Relaxed structures: P21/c Co2Al9(101) on P21/m TaSe3(10-1)

2 cells of Co2Al9(101) on 3 of TaSe3(10-1), with [10-1] along [010]; the film is strained by −1.8% and −3.0% in the plane and +1.9% along its normal. The learned potential PET-MAD placed the film on the substrate, for up to three pairs of terminations. DFT then relaxed up to 6 Å on each side of the interface, with the rest of the substrate held and the rest of the film rigid, and the same atoms of each slab alone.

The interface (90 Al, 20 Co, 72 Se and 24 Ta atoms), relaxed in r2SCAN+rVV10:
206
Lattice="10.548 0 0 0 12.207 0 0 0 40.96" pbc="T T F"
Se 2.636 11.78 6.732
Se 6.152 11.78 6.732
Se 9.668 11.78 6.732
Se 2.637 9.269 7.176
Se 6.153 9.269 7.176
Se 9.669 9.269 7.176
Se 2.636 6.696 7.899
Se 6.152 6.696 7.899
Se 9.668 6.696 7.899
Ta 0.879 10.828 8.425
Ta 4.395 10.828 8.425
Ta 7.911 10.828 8.425
Se 0.877 1.326 8.838
Se 4.393 1.326 8.838
Se 7.909 1.326 8.838
Se 2.636 4.012 8.91
Se 6.152 4.012 8.91
Se 9.668 4.012 8.91
Ta 0.88 5.842 9.656
Ta 4.396 5.842 9.656
Ta 7.912 5.842 9.656
Se 0.877 8.641 10.06
Se 4.393 8.641 10.06
Se 7.909 8.641 10.06
Se 2.635 11.315 10.351
Se 6.151 11.315 10.351
Se 9.667 11.315 10.351
Ta 2.637 1.895 10.748
Ta 6.153 1.895 10.748
Ta 9.669 1.895 10.748
Se 0.878 3.719 11.514
Se 4.394 3.719 11.514
Se 7.91 3.719 11.514
Se 2.634 6.418 11.554
Se 6.15 6.418 11.554
Se 9.666 6.418 11.554
Ta 2.637 9.124 11.994
Ta 6.153 9.124 11.994
Ta 9.669 9.124 11.994
Se 0.879 1.038 12.515
Se 4.395 1.038 12.515
Se 7.911 1.038 12.515
Se 0.879 10.684 13.224
Se 4.395 10.684 13.224
Se 7.911 10.684 13.224
Se 0.879 8.144 13.655
Se 4.395 8.144 13.655
Se 7.911 8.144 13.655
Se 2.637 5.171 14.919
Se 6.153 5.171 14.919
Se 9.669 5.171 14.919
Se 2.637 2.632 15.35
Se 6.153 2.632 15.35
Se 9.669 2.632 15.35
Se 2.637 0.071 16.059
Se 6.153 0.071 16.059
Se 9.669 0.071 16.059
Ta 0.879 4.191 16.58
Ta 4.395 4.191 16.58
Ta 7.911 4.191 16.58
Se 2.677 9.579 16.838
Se 4.441 6.871 16.898
Se 6.179 9.563 16.933
Se 9.658 9.559 16.909
Se 0.873 6.862 17.013
Se 7.919 6.858 17.002
Ta 0.875 11.368 17.734
Ta 4.413 11.365 17.748
Ta 7.915 11.358 17.769
Se 7.885 1.944 18.268
Se 0.894 1.961 18.267
Se 4.385 1.977 18.293
Se 9.662 4.646 18.529
Se 2.651 4.678 18.568
Se 6.133 4.677 18.551
Ta 2.742 7.462 18.66
Ta 6.134 7.485 18.762
Ta 9.625 7.488 18.81
Se 0.933 9.243 19.403
Se 4.417 9.298 19.501
Se 7.92 9.282 19.589
Se 9.653 11.835 19.672
Se 2.632 11.865 19.664
Se 6.158 11.888 19.725
Ta 9.672 2.237 20.152
Ta 2.62 2.288 20.27
Ta 6.121 2.327 20.261
Se 7.945 3.962 21.125
Se 0.811 3.992 21.19
Se 6.436 7.141 21.248
Se 9.958 7.158 21.23
Se 4.41 4.015 21.331
Se 2.867 7.399 21.281
Al 2.084 9.948 21.481
Se 0.856 0.874 21.928
Se 4.442 1.035 21.915
Se 7.785 0.921 22.14
Co 5.94 11.357 22.112
Co 4.656 6.186 22.351
Al 7.112 9.282 22.455
Al 2.391 5.549 22.692
Al 9.898 9.142 23.164
Co 0.829 10.952 23.198
Co 0.467 4.6 23.465
Al 9.396 6.336 23.488
Al 10.39 2.368 23.587
Al 8.356 3.948 23.554
Al 4.395 10.533 23.643
Al 6.712 6.277 23.819
Al 4.677 4.503 23.895
Al 9.377 11.835 24.053
Al 2.075 9.224 24.182
Al 6.65 12.029 24.239
Al 2.199 3.26 24.337
Al 4.025 1.183 24.376
Al 3.928 7.206 24.371
Co 8.299 1.716 24.544
Co 8.214 8.075 24.521
Al 1.49 0.505 24.664
Al 1.225 6.565 24.736
Al 6.105 8.721 24.994
Al 6.2 2.481 25.06
Co 4.095 3.195 25.717
Co 4.003 9.267 25.656
Al 0.441 10.505 25.718
Al 0.281 4.323 25.814
Al 8.234 10.046 25.923
Al 3.107 11.377 26.139
Al 3.031 5.276 26.214
Al 10.016 7.942 26.165
Al 10.126 1.67 26.265
Al 8.284 3.567 26.295
Al 5.712 4.858 26.453
Al 5.672 10.898 26.526
Al 7.408 6.944 26.586
Al 7.456 0.753 26.717
Al 2.074 8.367 26.799
Al 2.136 2.277 26.875
Al 4.737 7.437 27.05
Al 4.745 1.304 27.083
Co 1.184 0.13 27.183
Co 1.092 6.257 27.177
Al 9.504 5.612 27.611
Al 9.578 11.627 27.637
Co 7.427 4.849 28.128
Co 7.461 10.94 28.142
Al 3.954 3.676 28.192
Al 3.899 9.746 28.168
Al 6.47 2.713 28.501
Al 1.187 4.259 28.541
Al 6.47 8.816 28.501
Al 1.187 10.362 28.541
Al 2.932 0.136 28.826
Al 2.932 6.239 28.826
Al 9.058 3.192 28.905
Al 9.058 9.296 28.905
Al 0.261 1.192 29.165
Al 5.515 5.775 29.178
Al 0.261 7.296 29.165
Al 5.515 11.879 29.178
Al 8.085 0.612 29.513
Al 8.085 6.715 29.513
Co 4.553 1.79 29.571
Co 4.553 7.893 29.571
Al 2.434 2.513 29.997
Al 2.434 8.616 29.997
Co 0.307 3.2 30.532
Co 0.307 9.304 30.532
Al 7.253 4.385 30.59
Al 7.253 10.488 30.59
Al 9.864 5.302 30.927
Al 9.864 11.405 30.927
Al 4.572 3.853 30.955
Al 4.572 9.956 30.955
Al 6.309 1.791 31.215
Al 6.309 7.894 31.215
Al 1.931 4.836 31.298
Al 1.931 10.94 31.298
Al 8.958 2.216 31.533
Al 8.958 8.319 31.533
Al 3.699 0.762 31.57
Al 3.699 6.865 31.57
Al 0.994 1.312 31.858
Al 0.994 7.415 31.858
Co 7.945 0.124 32.024
Co 7.945 6.228 32.024
Al 5.858 5.598 32.662
Al 5.858 11.701 32.662
Co 3.729 4.893 32.989
Co 3.729 10.997 32.989
Al 0.084 3.555 33.102
Al 0.084 9.659 33.102
Al 8.038 4.128 33.217
Al 8.038 10.232 33.217
Al 2.625 2.842 33.398
Al 2.625 8.946 33.398
Al 9.754 0.238 33.59
Al 5.259 3.138 33.612
Al 9.754 6.342 33.59
Al 5.259 9.241 33.612
Al 7.363 1.572 33.842
Al 7.363 7.676 33.842
Al 1.723 5.679 33.927
Al 1.723 11.782 33.927
Al 4.147 0.783 34.277
Al 4.147 6.886 34.277

The strained slab of P21/c Co2Al9(101) alone (90 Al and 20 Co atoms), relaxed in r2SCAN+rVV10:
110
Lattice="10.548 0 0 0 12.207 0 0 0 25.6" pbc="T T F"
Al 2.493 5.778 6.925
Al 2.731 11.832 6.927
Co 4.959 0.192 6.959
Co 4.829 6.597 7.178
Al 9.446 6.374 7.728
Co 0.485 4.682 7.763
Al 7.577 9.976 7.833
Co 0.706 11.012 7.765
Al 10.439 2.249 7.933
Al 8.633 3.962 8.046
Al 10.096 9.05 8.107
Al 4.838 10.578 8.248
Al 6.905 5.999 8.33
Al 4.585 4.751 8.368
Al 6.778 0.22 8.47
Al 2.212 3.311 8.538
Al 2.215 9.449 8.462
Al 9.314 11.951 8.657
Al 4.029 1.181 8.776
Al 3.618 7.281 8.917
Co 8.255 7.963 9.025
Al 1.432 0.54 9.129
Al 1.129 6.59 9.096
Al 5.96 8.304 9.086
Co 8.372 1.857 9.176
Al 6.248 2.735 9.161
Co 4.103 3.217 10.03
Al 0.268 4.343 10.113
Co 4.037 9.31 10.076
Al 0.475 10.505 10.205
Al 8.221 9.876 10.497
Al 2.961 5.244 10.602
Al 3.11 11.427 10.577
Al 8.218 3.651 10.737
Al 10.026 7.928 10.742
Al 10.138 1.785 10.776
Al 5.728 10.913 10.842
Al 5.693 4.856 10.906
Al 7.389 6.921 11.037
Al 7.41 0.848 11.131
Al 2.14 2.323 11.171
Al 2.084 8.398 11.156
Al 4.769 1.36 11.438
Al 4.73 7.458 11.463
Co 1.171 0.173 11.613
Co 1.094 6.272 11.586
Al 9.523 5.582 12.03
Al 9.545 11.666 11.999
Co 7.435 10.957 12.538
Al 3.937 3.676 12.582
Co 7.429 4.875 12.581
Al 3.916 9.779 12.564
Al 6.468 2.736 12.905
Al 1.185 4.282 12.945
Al 6.468 8.84 12.905
Al 1.185 10.386 12.945
Al 2.93 0.159 13.23
Al 2.93 6.263 13.23
Al 9.056 3.216 13.309
Al 9.056 9.319 13.309
Al 0.259 1.216 13.569
Al 5.513 5.799 13.582
Al 0.259 7.319 13.569
Al 5.513 11.902 13.582
Al 8.083 0.635 13.917
Al 8.083 6.739 13.917
Co 4.551 1.813 13.975
Co 4.551 7.917 13.975
Al 2.432 2.536 14.401
Al 2.432 8.64 14.401
Co 0.305 3.224 14.936
Co 0.305 9.327 14.936
Al 7.251 4.408 14.994
Al 7.251 10.512 14.994
Al 9.862 5.325 15.331
Al 9.862 11.429 15.331
Al 4.57 3.876 15.358
Al 4.57 9.98 15.358
Al 6.307 1.815 15.619
Al 6.307 7.918 15.619
Al 1.929 4.86 15.702
Al 1.929 10.963 15.702
Al 8.956 2.239 15.937
Al 8.956 8.343 15.937
Al 3.697 0.785 15.973
Al 3.697 6.889 15.973
Al 0.992 1.335 16.262
Al 0.992 7.439 16.262
Co 7.943 0.148 16.428
Co 7.943 6.251 16.428
Al 5.856 5.621 17.066
Al 5.856 11.725 17.066
Co 3.727 4.917 17.393
Co 3.727 11.02 17.393
Al 0.082 3.579 17.506
Al 0.082 9.682 17.506
Al 8.036 4.152 17.62
Al 8.036 10.255 17.62
Al 2.623 2.866 17.802
Al 2.623 8.969 17.802
Al 9.751 0.262 17.994
Al 5.257 3.161 18.016
Al 9.751 6.365 17.994
Al 5.257 9.265 18.016
Al 7.361 1.596 18.246
Al 7.361 7.699 18.246
Al 1.721 5.702 18.33
Al 1.721 11.806 18.33
Al 4.145 0.806 18.681
Al 4.145 6.91 18.681

The interface (90 Al, 20 Co, 72 Se and 24 Ta atoms), relaxed in r2SCAN+rVV10:
206
Lattice="10.548 0 0 0 12.207 0 0 0 40.96" pbc="T T F"
Se 2.636 11.78 6.627
Se 6.152 11.78 6.627
Se 9.668 11.78 6.627
Se 2.637 9.269 7.07
Se 6.153 9.269 7.07
Se 9.669 9.269 7.07
Se 2.636 6.696 7.794
Se 6.152 6.696 7.794
Se 9.668 6.696 7.794
Ta 0.879 10.828 8.319
Ta 4.395 10.828 8.319
Ta 7.911 10.828 8.319
Se 0.877 1.326 8.733
Se 4.393 1.326 8.733
Se 7.909 1.326 8.733
Se 2.636 4.012 8.804
Se 6.152 4.012 8.804
Se 9.668 4.012 8.804
Ta 0.88 5.842 9.551
Ta 4.396 5.842 9.551
Ta 7.912 5.842 9.551
Se 0.877 8.641 9.955
Se 4.393 8.641 9.955
Se 7.909 8.641 9.955
Se 2.635 11.315 10.245
Se 6.151 11.315 10.245
Se 9.667 11.315 10.245
Ta 2.637 1.895 10.643
Ta 6.153 1.895 10.643
Ta 9.669 1.895 10.643
Se 0.878 3.719 11.408
Se 4.394 3.719 11.408
Se 7.91 3.719 11.408
Se 2.634 6.418 11.449
Se 6.15 6.418 11.449
Se 9.666 6.418 11.449
Ta 2.637 9.124 11.888
Ta 6.153 9.124 11.888
Ta 9.669 9.124 11.888
Se 0.879 1.038 12.41
Se 4.395 1.038 12.41
Se 7.911 1.038 12.41
Se 0.879 10.684 13.118
Se 4.395 10.684 13.118
Se 7.911 10.684 13.118
Se 0.879 8.144 13.55
Se 4.395 8.144 13.55
Se 7.911 8.144 13.55
Se 2.637 5.171 14.814
Se 6.153 5.171 14.814
Se 9.669 5.171 14.814
Se 2.637 2.632 15.245
Se 6.153 2.632 15.245
Se 9.669 2.632 15.245
Se 2.637 0.071 15.953
Se 6.153 0.071 15.953
Se 9.669 0.071 15.953
Ta 0.879 4.191 16.475
Ta 4.395 4.191 16.475
Ta 7.911 4.191 16.475
Se 0.822 6.907 16.891
Se 4.394 6.86 16.948
Se 7.953 6.905 16.884
Se 2.586 9.557 16.899
Se 6.178 9.572 16.901
Se 9.675 9.574 16.986
Ta 4.356 11.334 17.676
Ta 0.893 11.416 17.704
Ta 7.931 11.415 17.695
Se 4.343 1.95 18.065
Se 0.946 1.999 18.07
Se 7.893 2.001 18.19
Se 2.651 4.668 18.433
Se 9.684 4.654 18.444
Se 6.123 4.646 18.457
Ta 2.522 7.433 18.688
Ta 6.252 7.456 18.7
Ta 9.653 7.478 18.843
Se 4.381 9.09 19.548
Se 7.883 9.37 19.578
Se 2.673 11.917 19.612
Se 6.133 11.986 19.594
Se 9.693 11.984 19.573
Se 0.871 9.246 19.689
Ta 9.838 2.408 19.972
Ta 2.687 2.399 20.063
Ta 5.896 2.38 20.053
Se 7.868 6.509 20.514
Se 0.975 6.68 20.673
Se 0.931 4.136 21.24
Se 4.389 4.085 21.21
Se 7.864 3.105 21.483
Se 0.908 1.296 21.645
Al 6.275 10.956 21.851
Se 4.581 1.077 22.102
Se 4.656 7.136 22.125
Se 8.324 12.165 22.339
Al 6.96 6.144 22.741
Co 4.867 5.15 23.459
Al 1.799 4.247 23.649
Co 4.731 11.277 23.564
Al 4.074 8.986 23.686
Al 1.901 10.443 23.734
Al 4.101 2.869 23.791
Al 0.677 0.747 24.103
Al 6.671 3.753 24.201
Al 9.061 5.163 24.153
Al 9.289 11.157 24.2
Al 0.603 6.656 24.367
Al 6.547 9.891 24.395
Al 3.135 6.386 24.48
Al 8.365 1.538 24.594
Al 8.298 7.728 24.624
Al 3.128 0.295 24.846
Al 5.797 0.885 24.821
Al 5.716 7.109 24.941
Co 2.12 8.395 25.035
Co 2.136 2.37 25.086
Al 10.524 3.018 25.322
Al 0.003 9.096 25.27
Co 8.427 3.669 25.882
Al 4.79 4.82 25.949
Co 8.451 9.766 25.889
Al 4.809 10.911 26.054
Al 7.431 5.75 26.448
Al 7.462 11.893 26.401
Al 2.106 4.289 26.465
Al 2.114 10.323 26.484
Al 3.97 2.293 26.63
Al 3.937 8.348 26.574
Al 10.069 5.327 26.783
Al 10.069 11.417 26.823
Al 6.506 2.763 26.971
Al 1.255 7.381 27.042
Al 1.262 1.309 27.056
Al 6.507 8.875 27.052
Al 9.091 1.818 27.345
Al 9.117 7.927 27.346
Co 5.547 0.633 27.481
Co 5.537 6.739 27.458
Al 3.407 6.033 27.883
Al 3.401 12.15 27.891
Al 8.265 4.136 28.446
Co 1.29 11.443 28.44
Co 1.294 5.34 28.458
Al 8.278 10.254 28.458
Al 0.301 3.243 28.803
Al 5.573 4.751 28.825
Al 0.31 9.324 28.803
Al 5.573 10.854 28.825
Al 7.318 0.628 29.111
Al 7.318 6.731 29.111
Al 2.896 3.684 29.189
Al 2.896 9.788 29.189
Al 9.905 0.17 29.435
Al 9.905 6.273 29.435
Al 4.647 1.668 29.479
Al 4.647 7.771 29.479
Al 1.941 1.084 29.808
Co 8.946 2.288 29.822
Al 1.941 7.188 29.808
Co 8.946 8.391 29.822
Al 6.826 2.99 30.344
Al 6.826 9.093 30.344
Co 4.688 3.655 30.846
Co 4.688 9.758 30.846
Al 1.064 4.914 30.902
Al 1.064 11.018 30.902
Al 8.989 4.37 31.216
Al 8.989 10.473 31.216
Al 3.687 5.754 31.341
Al 3.687 11.858 31.341
Al 0.135 2.282 31.479
Al 6.285 5.336 31.525
Al 0.135 8.386 31.479
Al 6.285 11.44 31.525
Al 8.145 1.151 31.722
Al 8.145 7.254 31.722
Al 2.763 2.731 31.764
Al 2.763 8.835 31.764
Al 5.396 1.716 32.205
Al 5.396 7.82 32.205
Co 1.755 0.663 32.369
Co 1.755 6.766 32.369
Al 10.202 0.147 33.203
Co 8.104 5.401 33.197
Al 10.202 6.25 33.203
Co 8.104 11.504 33.197
Al 6.982 3.434 33.462
Al 1.842 4.723 33.504
Al 6.982 9.537 33.462
Al 1.842 10.826 33.504
Al 4.321 3.803 33.622
Al 4.321 9.907 33.622
Al 9.611 3.599 33.839
Al 9.611 9.702 33.839
Al 3.587 0.789 33.968
Al 3.587 6.892 33.968
Al 1.301 2.236 34.089
Al 1.301 8.339 34.089
Al 6.003 5.817 34.273
Al 6.003 11.921 34.273
Al 8.008 1.326 34.494
Al 8.008 7.429 34.494
Co 5.55 1.963 34.554
Co 5.55 8.066 34.554

The strained slab of P21/c Co2Al9(101) alone (90 Al and 20 Co atoms), relaxed in r2SCAN+rVV10:
110
Lattice="10.548 0 0 0 12.207 0 0 0 25.6" pbc="T T F"
Al 6.785 12.198 6.937
Al 7.224 6.068 7.044
Co 5.137 5.364 7.748
Al 3.289 0.753 7.804
Al 1.487 4.366 7.785
Co 4.843 11.262 7.791
Al 4.314 8.881 7.975
Al 2.454 10.55 7.97
Al 3.985 3.417 8.109
Al 9.368 5.021 8.135
Al 9.039 11.429 8.224
Al 6.659 3.75 8.388
Al 0.782 0.433 8.537
Al 6.661 9.877 8.486
Al 3.222 6.353 8.624
Al 0.691 6.805 8.566
Al 8.23 1.646 8.753
Al 8.569 7.675 8.78
Co 2.148 2.366 9.043
Al 5.608 1.014 9.057
Al 5.894 7.157 9.059
Co 2.251 8.463 9.146
Al 0.143 9.376 9.075
Al 10.533 2.89 9.386
Co 8.558 9.806 9.938
Co 8.494 3.688 9.991
Al 4.774 10.953 10.124
Al 4.947 4.91 10.158
Al 2.165 4.33 10.46
Al 7.554 5.795 10.53
Al 7.457 11.865 10.515
Al 3.944 2.326 10.731
Al 4.042 8.391 10.748
Al 2.112 10.27 10.688
Al 10.17 5.35 10.817
Al 10.143 11.451 10.858
Al 1.33 1.322 11.117
Al 6.546 2.798 11.114
Al 6.595 8.932 11.128
Al 1.345 7.493 11.157
Al 9.156 1.835 11.44
Al 9.23 7.989 11.41
Co 5.574 0.667 11.55
Co 5.637 6.777 11.575
Al 3.472 6.069 11.98
Al 3.458 12.178 12.029
Al 8.357 4.174 12.535
Co 1.36 5.365 12.502
Co 1.354 11.481 12.548
Al 8.369 10.292 12.552
Al 0.38 3.26 12.869
Al 5.646 4.78 12.913
Al 0.385 9.365 12.899
Al 5.646 10.883 12.913
Al 7.391 0.657 13.198
Al 7.391 6.76 13.198
Al 2.969 3.713 13.277
Al 2.969 9.817 13.277
Al 9.979 0.199 13.523
Al 9.979 6.302 13.523
Al 4.72 1.697 13.566
Al 4.72 7.8 13.566
Al 2.014 1.113 13.895
Co 9.019 2.317 13.91
Al 2.014 7.217 13.895
Co 9.019 8.42 13.91
Al 6.9 3.019 14.431
Al 6.9 9.122 14.431
Co 4.762 3.684 14.933
Co 4.762 9.787 14.933
Al 1.138 4.943 14.989
Al 1.138 11.047 14.989
Al 9.062 4.399 15.303
Al 9.062 10.502 15.303
Al 3.76 5.783 15.428
Al 3.76 11.887 15.428
Al 0.209 2.311 15.567
Al 6.358 5.365 15.613
Al 0.209 8.415 15.567
Al 6.358 11.469 15.613
Al 8.219 1.18 15.809
Al 8.219 7.283 15.809
Al 2.836 2.76 15.851
Al 2.836 8.864 15.851
Al 5.469 1.745 16.293
Al 5.469 7.849 16.293
Co 1.828 0.692 16.456
Co 1.828 6.795 16.456
Al 10.276 0.176 17.29
Co 8.177 5.43 17.284
Al 10.276 6.279 17.29
Co 8.177 11.533 17.284
Al 7.056 3.463 17.549
Al 7.056 9.566 17.549
Al 1.915 4.752 17.591
Al 1.915 10.855 17.591
Al 4.394 3.832 17.709
Al 4.394 9.936 17.709
Al 9.685 3.628 17.927
Al 9.685 9.731 17.927
Al 3.66 0.818 18.056
Al 3.66 6.921 18.056
Al 1.374 2.265 18.177
Al 1.374 8.368 18.177
Al 6.077 5.846 18.361
Al 6.077 11.95 18.361
Al 8.082 1.355 18.581
Co 5.624 1.992 18.641
Al 8.082 7.458 18.581
Co 5.624 8.095 18.641

The interface (90 Al, 20 Co, 72 Se and 24 Ta atoms), relaxed in r2SCAN+rVV10:
206
Lattice="10.548 0 0 0 12.207 0 0 0 43.2" pbc="T T F"
Se 2.636 11.78 7.581
Se 6.152 11.78 7.581
Se 9.668 11.78 7.581
Se 2.637 9.269 8.024
Se 6.153 9.269 8.024
Se 9.669 9.269 8.024
Se 2.636 6.696 8.747
Se 6.152 6.696 8.747
Se 9.668 6.696 8.747
Ta 0.879 10.828 9.273
Ta 4.395 10.828 9.273
Ta 7.911 10.828 9.273
Se 0.877 1.326 9.686
Se 4.393 1.326 9.686
Se 7.909 1.326 9.686
Se 2.636 4.012 9.758
Se 6.152 4.012 9.758
Se 9.668 4.012 9.758
Ta 0.88 5.842 10.505
Ta 4.396 5.842 10.505
Ta 7.912 5.842 10.505
Se 0.877 8.641 10.908
Se 4.393 8.641 10.908
Se 7.909 8.641 10.908
Se 2.635 11.315 11.199
Se 6.151 11.315 11.199
Se 9.667 11.315 11.199
Ta 2.637 1.895 11.596
Ta 6.153 1.895 11.596
Ta 9.669 1.895 11.596
Se 0.878 3.719 12.362
Se 4.394 3.719 12.362
Se 7.91 3.719 12.362
Se 2.634 6.418 12.402
Se 6.15 6.418 12.402
Se 9.666 6.418 12.402
Ta 2.637 9.124 12.842
Ta 6.153 9.124 12.842
Ta 9.669 9.124 12.842
Se 0.879 1.038 13.364
Se 4.395 1.038 13.364
Se 7.911 1.038 13.364
Se 0.879 10.684 14.072
Se 4.395 10.684 14.072
Se 7.911 10.684 14.072
Se 0.879 8.144 14.503
Se 4.395 8.144 14.503
Se 7.911 8.144 14.503
Se 2.637 5.171 15.767
Se 6.153 5.171 15.767
Se 9.669 5.171 15.767
Se 2.637 2.632 16.198
Se 6.153 2.632 16.198
Se 9.669 2.632 16.198
Se 2.637 0.071 16.907
Se 6.153 0.071 16.907
Se 9.669 0.071 16.907
Ta 0.879 4.191 17.428
Ta 4.395 4.191 17.428
Ta 7.911 4.191 17.428
Se 4.416 6.872 17.948
Se 2.595 9.517 17.944
Se 6.16 9.512 17.879
Se 0.858 6.871 17.978
Se 7.904 6.853 18.001
Se 9.736 9.497 17.972
Ta 0.871 11.39 18.549
Ta 4.406 11.361 18.601
Ta 7.92 11.353 18.598
Se 4.383 1.93 19.045
Se 7.918 1.92 19.082
Se 0.853 1.959 19.059
Se 2.64 4.615 19.385
Se 6.134 4.621 19.386
Se 9.67 4.615 19.402
Ta 2.668 7.424 19.811
Ta 9.649 7.402 19.845
Ta 6.138 7.486 19.865
Se 2.575 11.826 20.429
Se 7.923 9.321 20.478
Se 4.406 9.356 20.503
Se 6.184 11.831 20.48
Se 9.724 11.829 20.489
Ta 2.621 2.246 20.979
Ta 6.089 2.236 20.997
Ta 9.711 2.251 21.048
Se 0.901 9.028 20.991
Se 0.886 6.645 21.656
Se 4.35 6.776 21.686
Se 7.896 3.936 21.857
Se 4.361 3.878 22.038
Se 7.874 7.065 22.148
Se 0.871 3.988 22.16
Se 4.352 0.82 22.443
Se 7.889 1.049 22.638
Se 0.932 1.052 22.654
Co 8.048 8.938 23.792
Al 5.404 9.848 23.88
Co 8.04 2.936 23.962
Al 7.522 5.389 24.061
Al 5.498 3.717 24.179
Al 4.086 7.286 24.154
Al 7.56 11.247 24.195
Al 1.727 2.831 24.439
Al 1.959 8.887 24.479
Al 10.007 10.164 24.551
Al 9.912 4.324 24.726
Al 3.957 1.367 24.78
Al 1.232 6.409 25.04
Al 9.252 7.233 25.003
Al 1.167 0.263 25.066
Al 6.501 7.786 25.117
Al 9.161 1.075 25.225
Al 6.51 1.636 25.29
Co 5.523 5.739 25.38
Co 5.54 11.77 25.431
Al 3.412 11.012 25.485
Al 3.402 4.958 25.563
Co 1.282 4.35 26.211
Co 1.299 10.421 26.187
Al 8.211 9.329 26.331
Al 8.188 3.28 26.415
Al 0.301 2.254 26.792
Al 0.298 8.355 26.783
Al 5.49 9.904 26.833
Al 5.499 3.897 26.916
Al 7.378 5.803 26.932
Al 7.362 11.83 27.009
Al 2.914 2.709 27.12
Al 2.901 8.838 27.161
Al 9.927 11.387 27.244
Al 4.644 6.751 27.349
Al 4.635 0.577 27.403
Al 9.92 5.304 27.352
Al 1.986 0.076 27.69
Al 1.986 6.199 27.695
Co 8.931 1.306 27.791
Co 8.941 7.421 27.77
Al 6.772 1.986 28.216
Al 6.796 8.094 28.223
Co 4.66 2.691 28.782
Al 1.127 3.886 28.789
Co 4.674 8.788 28.774
Al 1.108 9.997 28.784
Al 8.939 3.318 29.129
Al 3.709 4.812 29.148
Al 8.946 9.439 29.096
Al 3.7 10.898 29.153
Al 0.165 1.299 29.443
Al 0.165 7.402 29.443
Al 6.291 4.346 29.522
Al 6.291 10.45 29.522
Al 8.047 0.249 29.806
Al 2.758 1.772 29.834
Al 8.047 6.353 29.806
Al 2.758 7.875 29.834
Al 5.32 0.83 30.135
Al 5.32 6.934 30.135
Co 1.793 5.748 30.164
Co 1.793 11.852 30.164
Al 10.22 5.031 30.662
Al 10.22 11.134 30.662
Al 4.497 3.158 31.246
Co 8.075 4.355 31.157
Al 4.497 9.262 31.246
Co 8.075 10.458 31.157
Al 7.096 2.228 31.552
Al 1.83 3.689 31.571
Al 7.096 8.332 31.552
Al 1.83 9.793 31.571
Al 3.542 5.75 31.827
Al 3.542 11.854 31.827
Al 9.697 2.685 31.885
Al 9.697 8.788 31.885
Al 0.985 0.73 32.1
Al 0.985 6.834 32.1
Al 6.163 5.319 32.166
Al 6.163 11.423 32.166
Al 8.817 0.149 32.546
Al 8.817 6.253 32.546
Co 5.172 1.314 32.681
Co 5.172 7.418 32.681
Al 3.085 1.909 33.389
Al 3.085 8.013 33.389
Co 0.957 2.618 33.554
Co 0.957 8.722 33.554
Al 7.891 3.976 33.652
Al 7.891 10.079 33.652
Al 5.253 3.4 33.956
Al 10.43 4.584 34.007
Al 5.253 9.503 33.956
Al 10.43 10.687 34.007
Al 7.002 1.264 34.224
Al 2.473 4.404 34.208
Al 7.002 7.367 34.224
Al 2.473 10.507 34.208
Al 4.55 5.979 34.485
Al 4.55 12.082 34.485
Al 9.485 2.019 34.627
Al 9.485 8.123 34.627
Al 1.085 0.596 34.851
Co 8.754 5.91 34.917
Al 1.085 6.699 34.851
Co 8.754 12.013 34.917
Al 6.721 5.079 35.728
Al 6.721 11.183 35.728
